Relaxed structures from a DFT study of these cases:
- SiCl4 adsorbed on bare Ge(100), with buckled dimers (p(2×2))
- the reaction SiCl4 → SiCl3* + Cl* on bare Ge(100), with buckled dimers (p(2×2))

They can include metastable forms and reference structures, such as a clean host or a free molecule. Learned potentials proposed many of the starting structures, and made any amorphous part.

A slab (Cl4Ge56H16Si), relaxed in r2SCAN+rVV10 with the first 32 atoms held:
77
Lattice="11.3135 0 0 0 11.3135 0 0 0 27.5" pbc="T T F"
H 3.683 0.842 6.007
H 9.322 0.855 6
H 4.815 1.974 6.007
H 10.459 1.992 6
H 0.855 3.665 6
H 6.498 3.683 6.007
H 1.992 4.802 6
H 7.63 4.815 6.007
H 3.665 6.511 6
H 9.34 6.498 6.007
H 4.802 7.648 6
H 10.472 7.63 6.007
H 0.842 9.34 6.007
H 6.511 9.322 6
H 1.974 10.472 6.007
H 7.648 10.459 6
Ge 2.828 0 6.938
Ge 8.485 0 6.938
Ge 0 2.828 6.938
Ge 5.657 2.828 6.938
Ge 2.828 5.657 6.938
Ge 8.485 5.657 6.938
Ge 0 8.485 6.938
Ge 5.657 8.485 6.938
Ge 1.414 1.414 8.352
Ge 7.071 1.414 8.352
Ge 4.243 4.243 8.352
Ge 9.899 4.243 8.352
Ge 1.414 7.071 8.352
Ge 7.071 7.071 8.352
Ge 4.243 9.899 8.352
Ge 9.899 9.899 8.352
Ge 11.307 0.011 9.757
Ge 8.533 2.782 9.761
Ge 2.779 2.875 9.757
Ge 0.006 5.649 9.76
Ge 5.653 5.663 9.761
Ge 2.876 8.438 9.759
Ge 8.437 8.53 9.757
Ge 5.664 11.306 9.76
Ge 4.219 1.442 11.075
Ge 7.103 4.222 11.085
Ge 9.875 7.099 11.077
Ge 1.444 9.886 11.073
Ge 9.924 1.39 11.264
Ge 1.386 4.261 11.262
Ge 4.266 7.043 11.262
Ge 7.047 9.919 11.261
Ge 0.001 8.499 12.449
Ge 2.837 0.002 12.467
Ge 5.654 2.833 12.462
Ge 8.498 5.658 12.478
Ge 0.002 2.822 12.73
Ge 2.823 5.652 12.714
Ge 5.659 8.478 12.719
Ge 8.489 11.306 12.715
Ge 7.09 1.55 14.04
Ge 1.421 7.222 14.019
Ge 1.574 1.439 14.065
Ge 4.203 4.089 14.058
Ge 9.74 4.192 14.076
Ge 7.228 7.105 14.065
Ge 9.869 9.742 14.059
Ge 4.082 9.845 14.057
Ge 4.961 0.669 14.828
Ge 6.343 4.964 14.824
Ge 0.698 10.61 14.838
Ge 10.615 6.334 14.853
Ge 3.289 2.368 15.669
Ge 8.007 3.256 15.659
Ge 8.928 8.047 15.689
Ge 2.37 8.899 15.655
Cl 1.358 5.342 17.333
Cl 11.199 2.374 17.455
Si 0.138 4.133 18.42
Cl 9.67 5.061 18.633
Cl 0.971 3.799 20.227

A slab (Cl4Ge56H16Si), relaxed in r2SCAN+rVV10 with the first 32 atoms held:
77
Lattice="11.3135 0 0 0 11.3135 0 0 0 27.5" pbc="T T F"
H 3.683 0.842 6.007
H 9.322 0.855 6
H 4.815 1.974 6.007
H 10.459 1.992 6
H 0.855 3.665 6
H 6.498 3.683 6.007
H 1.992 4.802 6
H 7.63 4.815 6.007
H 3.665 6.511 6
H 9.34 6.498 6.007
H 4.802 7.648 6
H 10.472 7.63 6.007
H 0.842 9.34 6.007
H 6.511 9.322 6
H 1.974 10.472 6.007
H 7.648 10.459 6
Ge 2.828 0 6.938
Ge 8.485 0 6.938
Ge 0 2.828 6.938
Ge 5.657 2.828 6.938
Ge 2.828 5.657 6.938
Ge 8.485 5.657 6.938
Ge 0 8.485 6.938
Ge 5.657 8.485 6.938
Ge 1.414 1.414 8.352
Ge 7.071 1.414 8.352
Ge 4.243 4.243 8.352
Ge 9.899 4.243 8.352
Ge 1.414 7.071 8.352
Ge 7.071 7.071 8.352
Ge 4.243 9.899 8.352
Ge 9.899 9.899 8.352
Ge 11.305 0.007 9.759
Ge 8.533 2.783 9.757
Ge 2.782 2.875 9.759
Ge 0.005 5.651 9.76
Ge 5.651 5.664 9.76
Ge 2.877 8.439 9.758
Ge 8.438 8.532 9.761
Ge 5.663 11.303 9.758
Ge 4.212 1.428 11.075
Ge 7.094 4.213 11.077
Ge 9.869 7.091 11.082
Ge 1.435 9.87 11.076
Ge 9.923 1.393 11.262
Ge 1.39 4.269 11.261
Ge 4.271 7.053 11.262
Ge 7.047 9.925 11.264
Ge 5.653 2.815 12.452
Ge 8.475 5.657 12.471
Ge 0.001 8.48 12.464
Ge 2.817 11.311 12.467
Ge 8.482 0.007 12.72
Ge 11.31 2.835 12.719
Ge 2.834 5.661 12.714
Ge 5.656 8.493 12.727
Ge 4.231 4.09 14.023
Ge 9.878 9.758 14.047
Ge 1.571 1.467 14.059
Ge 7.103 1.575 14.063
Ge 9.744 4.213 14.061
Ge 7.232 7.118 14.063
Ge 1.458 7.226 14.059
Ge 4.085 9.877 14.061
Ge 4.961 0.706 14.842
Ge 10.634 6.349 14.825
Ge 0.697 10.64 14.832
Ge 6.353 4.982 14.85
Ge 3.282 2.414 15.661
Ge 8.046 3.274 15.689
Ge 8.961 8.043 15.661
Ge 2.377 8.944 15.668
Cl 4.528 6.07 17.299
Cl 5.796 9.139 17.392
Si 5.48 7.449 18.457
Cl 7.246 6.674 19.048
Cl 4.323 7.863 20.056

A slab (Cl4Ge56H16Si), relaxed in r2SCAN+rVV10 with the first 32 atoms held:
77
Lattice="11.3135 0 0 0 11.3135 0 0 0 27.5" pbc="T T F"
H 3.683 0.842 6.007
H 9.322 0.855 6
H 4.815 1.974 6.007
H 10.459 1.992 6
H 0.855 3.665 6
H 6.498 3.683 6.007
H 1.992 4.802 6
H 7.63 4.815 6.007
H 3.665 6.511 6
H 9.34 6.498 6.007
H 4.802 7.648 6
H 10.472 7.63 6.007
H 0.842 9.34 6.007
H 6.511 9.322 6
H 1.974 10.472 6.007
H 7.648 10.459 6
Ge 2.828 0 6.938
Ge 8.485 0 6.938
Ge 0 2.828 6.938
Ge 5.657 2.828 6.938
Ge 2.828 5.657 6.938
Ge 8.485 5.657 6.938
Ge 0 8.485 6.938
Ge 5.657 8.485 6.938
Ge 1.414 1.414 8.352
Ge 7.071 1.414 8.352
Ge 4.243 4.243 8.352
Ge 9.899 4.243 8.352
Ge 1.414 7.071 8.352
Ge 7.071 7.071 8.352
Ge 4.243 9.899 8.352
Ge 9.899 9.899 8.352
Ge 5.658 -0.001 9.766
Ge 11.304 0.005 9.76
Ge 8.53 2.786 9.754
Ge 2.784 2.874 9.762
Ge 0.015 5.642 9.758
Ge 5.652 5.666 9.76
Ge 2.871 8.44 9.754
Ge 8.44 8.53 9.758
Ge 4.211 1.443 11.098
Ge 7.095 4.216 11.079
Ge 9.882 7.088 11.068
Ge 1.439 9.874 11.079
Ge 9.921 1.397 11.252
Ge 1.396 4.261 11.269
Ge 4.26 7.05 11.252
Ge 7.048 9.923 11.256
Ge 5.664 2.836 12.483
Ge 8.494 5.658 12.456
Ge 11.311 8.475 12.458
Ge 2.818 11.305 12.483
Ge 8.469 0.024 12.702
Ge 0.004 2.814 12.721
Ge 2.843 5.654 12.721
Ge 5.633 8.503 12.702
Ge 7.152 7.062 13.997
Ge 9.909 9.818 13.998
Ge 1.567 1.448 14.081
Ge 7.099 1.571 14.069
Ge 4.209 4.089 14.08
Ge 9.739 4.183 14.052
Ge 1.479 7.235 14.054
Ge 4.089 9.876 14.068
Ge 10.707 6.267 14.827
Ge 4.968 0.694 14.861
Ge 6.347 4.945 14.884
Ge 0.712 10.624 14.887
Ge 8.973 7.997 15.368
Ge 3.268 2.389 15.698
Ge 8.059 3.252 15.706
Ge 2.41 8.916 15.707
Cl 7.001 9.976 16.703
Si 8.338 8.636 17.723
Cl 7.789 6.612 17.971
Cl 10.365 9.179 17.968
Cl 7.737 9.243 19.631

A slab (Cl4Ge56H16Si), relaxed in r2SCAN+rVV10 with the first 32 atoms held:
77
Lattice="11.3135 0 0 0 11.3135 0 0 0 27.5" pbc="T T F"
H 3.683 0.842 6.007
H 9.322 0.855 6
H 4.815 1.974 6.007
H 10.459 1.992 6
H 0.855 3.665 6
H 6.498 3.683 6.007
H 1.992 4.802 6
H 7.63 4.815 6.007
H 3.665 6.511 6
H 9.34 6.498 6.007
H 4.802 7.648 6
H 10.472 7.63 6.007
H 0.842 9.34 6.007
H 6.511 9.322 6
H 1.974 10.472 6.007
H 7.648 10.459 6
Ge 2.828 0 6.938
Ge 8.485 0 6.938
Ge 0 2.828 6.938
Ge 5.657 2.828 6.938
Ge 2.828 5.657 6.938
Ge 8.485 5.657 6.938
Ge 0 8.485 6.938
Ge 5.657 8.485 6.938
Ge 1.414 1.414 8.352
Ge 7.071 1.414 8.352
Ge 4.243 4.243 8.352
Ge 9.899 4.243 8.352
Ge 1.414 7.071 8.352
Ge 7.071 7.071 8.352
Ge 4.243 9.899 8.352
Ge 9.899 9.899 8.352
Ge 11.31 0.003 9.765
Ge 8.516 2.797 9.756
Ge 2.791 2.868 9.755
Ge 0.014 5.649 9.758
Ge 5.64 5.674 9.761
Ge 2.876 8.438 9.763
Ge 8.445 8.522 9.756
Ge 5.665 11.3 9.758
Ge 4.225 1.431 11.078
Ge 7.081 4.232 11.083
Ge 9.882 7.088 11.078
Ge 1.444 9.869 11.094
Ge 9.91 1.404 11.243
Ge 1.416 4.277 11.253
Ge 4.261 7.053 11.281
Ge 7.037 9.897 11.253
Ge 2.831 0.007 12.478
Ge 5.615 2.86 12.451
Ge 8.454 5.698 12.451
Ge 11.306 8.483 12.478
Ge 0.018 2.828 12.677
Ge 8.485 11.296 12.677
Ge 2.838 5.649 12.752
Ge 5.664 8.475 12.752
Ge 1.556 1.465 14.05
Ge 6.995 1.463 13.971
Ge 9.85 4.319 13.972
Ge 9.848 9.758 14.05
Ge 4.248 4.087 14.08
Ge 7.227 7.065 14.079
Ge 1.458 7.237 14.082
Ge 4.077 9.856 14.082
Ge 0.663 10.651 14.812
Ge 4.866 0.699 14.884
Ge 10.614 6.448 14.884
Ge 7.922 3.391 15.171
Ge 6.148 5.166 15.236
Ge 3.213 2.433 15.692
Ge 8.881 8.101 15.692
Ge 2.34 8.974 15.679
Cl 8.571 2.738 17.157
Si 5.8 5.526 17.552
Cl 4.375 6.981 17.796
Cl 5.142 3.837 18.497
Cl 7.504 6.153 18.491

A slab (Cl4Ge56H16Si), relaxed in r2SCAN+rVV10 with the first 32 atoms held:
77
Lattice="11.3135 0 0 0 11.3135 0 0 0 27.5" pbc="T T F"
H 3.683 0.842 6.007
H 9.322 0.855 6
H 4.815 1.974 6.007
H 10.459 1.992 6
H 0.855 3.665 6
H 6.498 3.683 6.007
H 1.992 4.802 6
H 7.63 4.815 6.007
H 3.665 6.511 6
H 9.34 6.498 6.007
H 4.802 7.648 6
H 10.472 7.63 6.007
H 0.842 9.34 6.007
H 6.511 9.322 6
H 1.974 10.472 6.007
H 7.648 10.459 6
Ge 2.828 0 6.938
Ge 8.485 0 6.938
Ge 0 2.828 6.938
Ge 5.657 2.828 6.938
Ge 2.828 5.657 6.938
Ge 8.485 5.657 6.938
Ge 0 8.485 6.938
Ge 5.657 8.485 6.938
Ge 1.414 1.414 8.352
Ge 7.071 1.414 8.352
Ge 4.243 4.243 8.352
Ge 9.899 4.243 8.352
Ge 1.414 7.071 8.352
Ge 7.071 7.071 8.352
Ge 4.243 9.899 8.352
Ge 9.899 9.899 8.352
Ge 11.306 0.007 9.76
Ge 8.53 2.781 9.757
Ge 2.783 2.876 9.76
Ge 0.011 5.65 9.757
Ge 5.649 5.663 9.761
Ge 2.874 8.436 9.758
Ge 8.438 8.532 9.759
Ge 5.663 11.309 9.761
Ge 4.22 1.443 11.084
Ge 7.096 4.216 11.077
Ge 9.885 7.1 11.073
Ge 1.441 9.875 11.076
Ge 9.92 1.391 11.26
Ge 1.391 4.268 11.264
Ge 4.262 7.045 11.263
Ge 7.044 9.923 11.262
Ge 8.497 5.657 12.447
Ge 5.656 2.836 12.478
Ge 0.001 8.492 12.468
Ge 2.831 11.31 12.463
Ge 8.479 0.003 12.718
Ge 11.309 2.832 12.715
Ge 2.823 5.659 12.73
Ge 5.653 8.481 12.716
Ge 1.553 1.437 14.042
Ge 7.225 7.081 14.021
Ge 7.107 1.571 14.066
Ge 4.195 4.084 14.073
Ge 9.744 4.215 14.055
Ge 1.443 7.233 14.065
Ge 9.849 9.744 14.056
Ge 4.091 9.863 14.06
Ge 4.968 0.688 14.831
Ge 10.615 6.355 14.839
Ge 0.672 10.622 14.829
Ge 6.337 4.96 14.855
Ge 3.26 2.355 15.66
Ge 8.053 3.272 15.683
Ge 8.902 8.032 15.655
Ge 2.369 8.949 15.671
Cl 5.318 7.077 17.314
Cl 2.367 5.564 17.428
Si 4.116 5.852 18.401
Cl 5.067 4.084 18.635
Cl 3.757 6.699 20.197

A slab (Cl4Ge56H16Si), relaxed in r2SCAN+rVV10 with the first 32 atoms held:
77
Lattice="11.3135 0 0 0 11.3135 0 0 0 27.5" pbc="T T F"
H 3.683 0.842 6.007
H 9.322 0.855 6
H 4.815 1.974 6.007
H 10.459 1.992 6
H 0.855 3.665 6
H 6.498 3.683 6.007
H 1.992 4.802 6
H 7.63 4.815 6.007
H 3.665 6.511 6
H 9.34 6.498 6.007
H 4.802 7.648 6
H 10.472 7.63 6.007
H 0.842 9.34 6.007
H 6.511 9.322 6
H 1.974 10.472 6.007
H 7.648 10.459 6
Ge 2.828 0 6.938
Ge 8.485 0 6.938
Ge 0 2.828 6.938
Ge 5.657 2.828 6.938
Ge 2.828 5.657 6.938
Ge 8.485 5.657 6.938
Ge 0 8.485 6.938
Ge 5.657 8.485 6.938
Ge 1.414 1.414 8.352
Ge 7.071 1.414 8.352
Ge 4.243 4.243 8.352
Ge 9.899 4.243 8.352
Ge 1.414 7.071 8.352
Ge 7.071 7.071 8.352
Ge 4.243 9.899 8.352
Ge 9.899 9.899 8.352
Ge 11.301 0.009 9.755
Ge 8.526 2.788 9.755
Ge 2.793 2.864 9.759
Ge 0.003 5.654 9.766
Ge 5.648 5.669 9.755
Ge 2.869 8.444 9.755
Ge 8.441 8.529 9.765
Ge 5.673 11.297 9.761
Ge 4.231 1.426 11.082
Ge 7.092 4.229 11.072
Ge 9.873 7.099 11.102
Ge 1.428 9.878 11.072
Ge 9.91 1.387 11.253
Ge 1.398 4.258 11.252
Ge 4.269 7.06 11.253
Ge 7.054 9.916 11.278
Ge 5.702 2.803 12.441
Ge 2.854 11.269 12.44
Ge 8.483 5.645 12.481
Ge 0.013 8.489 12.484
Ge 8.489 0.007 12.736
Ge 11.293 2.84 12.698
Ge 2.816 5.677 12.697
Ge 5.648 8.481 12.736
Ge 1.481 1.347 13.971
Ge 4.306 4.174 13.973
Ge 4.075 9.874 14.049
Ge 7.095 1.581 14.05
Ge 9.747 4.205 14.075
Ge 7.228 7.104 14.077
Ge 1.452 7.224 14.077
Ge 9.862 9.741 14.081
Ge 10.624 6.347 14.847
Ge 6.428 4.95 14.894
Ge 0.703 10.54 14.896
Ge 5.188 0.468 15.141
Ge 3.412 2.242 15.181
Ge 8.082 3.215 15.71
Ge 8.927 8.039 15.694
Ge 2.441 8.89 15.709
Cl 5.635 0.019 17.24
Cl 1.291 4.36 17.189
Si 2.744 2.904 17.337
Cl 1.941 1.337 18.372
Cl 4.307 3.695 18.387

A slab (Cl4Ge56H16Si), relaxed in r2SCAN+rVV10 with the first 32 atoms held:
77
Lattice="11.3135 0 0 0 11.3135 0 0 0 27.5" pbc="T T F"
H 3.683 0.842 6.007
H 9.322 0.855 6
H 4.815 1.974 6.007
H 10.459 1.992 6
H 0.855 3.665 6
H 6.498 3.683 6.007
H 1.992 4.802 6
H 7.63 4.815 6.007
H 3.665 6.511 6
H 9.34 6.498 6.007
H 4.802 7.648 6
H 10.472 7.63 6.007
H 0.842 9.34 6.007
H 6.511 9.322 6
H 1.974 10.472 6.007
H 7.648 10.459 6
Ge 2.828 0 6.938
Ge 8.485 0 6.938
Ge 0 2.828 6.938
Ge 5.657 2.828 6.938
Ge 2.828 5.657 6.938
Ge 8.485 5.657 6.938
Ge 0 8.485 6.938
Ge 5.657 8.485 6.938
Ge 1.414 1.414 8.352
Ge 7.071 1.414 8.352
Ge 4.243 4.243 8.352
Ge 9.899 4.243 8.352
Ge 1.414 7.071 8.352
Ge 7.071 7.071 8.352
Ge 4.243 9.899 8.352
Ge 9.899 9.899 8.352
Ge 11.301 0.009 9.755
Ge 8.525 2.788 9.756
Ge 2.794 2.863 9.759
Ge 0.003 5.655 9.766
Ge 5.647 5.669 9.755
Ge 2.869 8.444 9.755
Ge 8.441 8.529 9.766
Ge 5.673 11.297 9.761
Ge 4.231 1.426 11.082
Ge 7.09 4.228 11.072
Ge 9.873 7.099 11.103
Ge 1.428 9.878 11.071
Ge 9.91 1.387 11.253
Ge 1.398 4.258 11.251
Ge 4.269 7.06 11.253
Ge 7.054 9.916 11.277
Ge 5.7 2.803 12.443
Ge 2.855 11.268 12.439
Ge 8.482 5.643 12.481
Ge 0.013 8.491 12.485
Ge 8.489 0.008 12.736
Ge 11.294 2.84 12.696
Ge 2.815 5.677 12.698
Ge 5.649 8.482 12.735
Ge 1.483 1.347 13.967
Ge 4.307 4.177 13.975
Ge 4.075 9.874 14.05
Ge 7.095 1.581 14.051
Ge 9.748 4.205 14.074
Ge 7.229 7.107 14.076
Ge 1.454 7.225 14.077
Ge 9.864 9.744 14.08
Ge 10.626 6.347 14.845
Ge 6.431 4.953 14.893
Ge 0.704 10.544 14.899
Ge 5.187 0.468 15.141
Ge 3.412 2.243 15.182
Ge 8.083 3.216 15.708
Ge 8.931 8.039 15.691
Ge 2.442 8.891 15.711
Cl 5.632 0.023 17.242
Cl 1.228 4.297 17.187
Si 2.703 2.864 17.338
Cl 1.906 1.262 18.324
Cl 4.228 3.659 18.437
